Relaxed structures from a DFT study of N on O's site in amorphous InGaZnO4 (cooled at 3 K/ps)

They can include metastable forms and reference structures, such as a clean host or a free molecule. Learned potentials proposed many of the starting structures, and made any amorphous part.

A periodic cell (Ga24In24NO95Zn24, charge -1), relaxed in HSE06:
168
Lattice="12.8984 0 0 0 12.8984 0 0 0 12.8984" pbc="T T T"
Zn 5.809 8.35 0.127
Zn 3.359 6.555 0.238
O 9.666 11.94 0.173
O 1.462 2.902 0.286
O 7.671 4.247 0.336
O 11.356 1.391 0.368
O 4.902 2.454 0.375
O 12.65 7.107 0.372
Ga 7.838 12.191 0.355
Zn 7.938 6.285 0.461
O 11.572 4.046 0.581
O 5.834 12.255 0.607
Ga 10.911 7.675 0.813
Zn 5.71 4.332 1.04
O 9.723 6.366 1.036
O 7.833 1.029 1.086
O 4.791 9.604 1.186
O 7.621 10.609 1.439
Ga 0.88 12.205 1.362
O 3.932 5.028 1.518
O 6.478 7.021 1.475
Zn 10.617 0.019 1.61
In 12.737 2.448 1.565
O 12.069 11.55 1.607
In 3.08 3.069 1.716
O 2.651 7.642 1.69
In 8.398 2.838 1.833
In 5.777 1.117 1.877
O 0.96 5.17 1.855
Zn 10.803 5.044 2.106
Zn 3.066 9.51 2.118
O 2.292 11.32 2.08
O 10.696 8.903 2.183
Ga 5.905 10.634 2.153
In 0.68 7.265 2.34
Zn 8.984 9.797 2.395
O 0.726 0.804 2.453
O 6.529 3.152 2.67
N 3.956 1.519 2.838
Zn 3.463 6.327 2.982
Zn 3.35 12.599 3.011
O 9.456 4.014 3.074
O 11.691 6.536 3.082
O 10.206 1.214 3.17
O 5.295 12.015 3.186
O 12.152 3.505 3.275
O 0.52 9.139 3.263
In 11.764 10.398 3.293
In 6.715 7.537 3.428
O 2.004 3.296 3.588
Ga 0.764 4.606 3.667
O 9.778 11.165 3.746
O 8.732 8.345 3.813
O 6.174 9.514 3.768
O 7.163 0.905 3.932
Ga 10.483 7.581 3.977
O 1.727 6.257 4.053
Zn 8.913 0.059 4.197
O 4.772 6.876 4.226
O 3.259 9.516 4.16
Zn 0.75 0.3 4.296
Ga 11.096 2.4 4.289
Ga 6.345 2.557 4.503
O 7.155 5.874 4.583
In 3.382 2.227 4.773
O 4.909 3.749 4.811
Ga 6.052 12.492 4.829
In 8.786 4.739 4.925
O 12.766 11.451 4.905
O 2.541 0.106 5.016
Ga 4.836 9.652 5.037
In 1.431 9.771 5.001
Ga 5.439 5.453 5.144
O 11.051 9.011 5.144
O 12.393 1.429 5.343
O 10.143 6.31 5.362
In 9.001 9.927 5.36
O 7.604 11.577 5.47
O 5.305 1.201 5.668
O 10.392 3.441 5.663
O 0.259 4.836 5.696
O 7.519 3.242 5.792
Ga 1.373 6.377 5.843
O 4.868 11.37 5.792
O 9.576 0.576 6.091
O 0.682 8.074 6.178
In 11.456 12.516 6.225
Zn 0.606 2.815 6.394
Zn 11.339 5.06 6.372
Ga 3.3 12.081 6.425
O 2.5 2.862 6.544
O 5.161 8.811 6.644
Zn 9.116 2.333 6.667
O 8.071 8.664 6.71
Ga 11.945 8.745 6.773
O 2.206 10.612 6.794
O 2.782 6.167 6.928
Zn 9.101 7.109 6.932
O 5.362 5.524 6.989
O 10.117 10.956 7.044
In 8.243 12.223 7.335
O 8.57 5.351 7.386
Ga 5.259 1.277 7.548
In 6.814 4.196 7.755
In 3.411 4.255 7.782
In 4.332 7.267 7.769
O 10.82 7.742 7.77
Ga 6.645 9.106 7.764
O 3.802 0.184 7.878
O 6.894 0.718 8.142
O 12.592 2.592 8.104
O 5.106 3.012 8.122
O 12.657 9.79 8.16
O 12.134 12.575 8.15
O 8.6 2.902 8.396
O 11.412 5.095 8.404
Ga 1.613 9.898 8.393
O 7.135 10.709 8.489
O 1.552 4.709 8.836
O 5.981 7.867 8.952
O 2.676 8.385 9.009
In 11.016 11.012 9.041
Ga 12.619 1.095 9.166
Ga 12.808 4.056 9.161
Ga 11.395 6.822 9.233
In 9.298 4.724 9.301
O 9.116 12.527 9.319
O 3.996 5.761 9.441
Zn 2.977 12.841 9.603
In 8.117 1.439 9.788
O 7.211 4.959 9.843
In 1.958 6.499 9.762
O 2.258 10.972 9.756
O 1.331 0.903 9.989
Ga 8.036 11.108 10.028
O 0.03 7.253 10.071
O 9.899 6.511 10.213
O 9.424 9.949 10.291
O 11.387 1.367 10.499
In 5.932 6.591 10.587
O 3.36 2.745 10.853
O 12.467 4.11 10.947
In 3.369 9.276 10.949
O 11.913 11.254 10.943
O 6.575 2.208 10.951
O 9.078 3.27 10.966
O 4.327 0.18 11.062
Zn 3.726 4.566 11.112
Zn 9.126 8.081 11.056
O 5.148 10.157 11.152
Zn 0.999 11.174 11.282
Ga 7.171 3.901 11.45
O 7.28 12.038 11.389
Ga 4.83 1.902 11.524
Zn 1.77 1.804 11.612
Zn 12.851 8.319 11.728
In 10.924 2.939 11.815
O 2.172 5.722 11.75
O 7.418 7.547 11.824
O 4.385 7.571 11.796
Ga 5.407 11.791 11.777
Zn 11.941 0.113 11.885
O 5.519 4.887 11.857
O 1.522 9.39 11.884
O 10.804 8.649 12.139
Zn 10.458 10.53 12.108
O 0.979 12.722 12.492
In 0.442 5.014 12.734
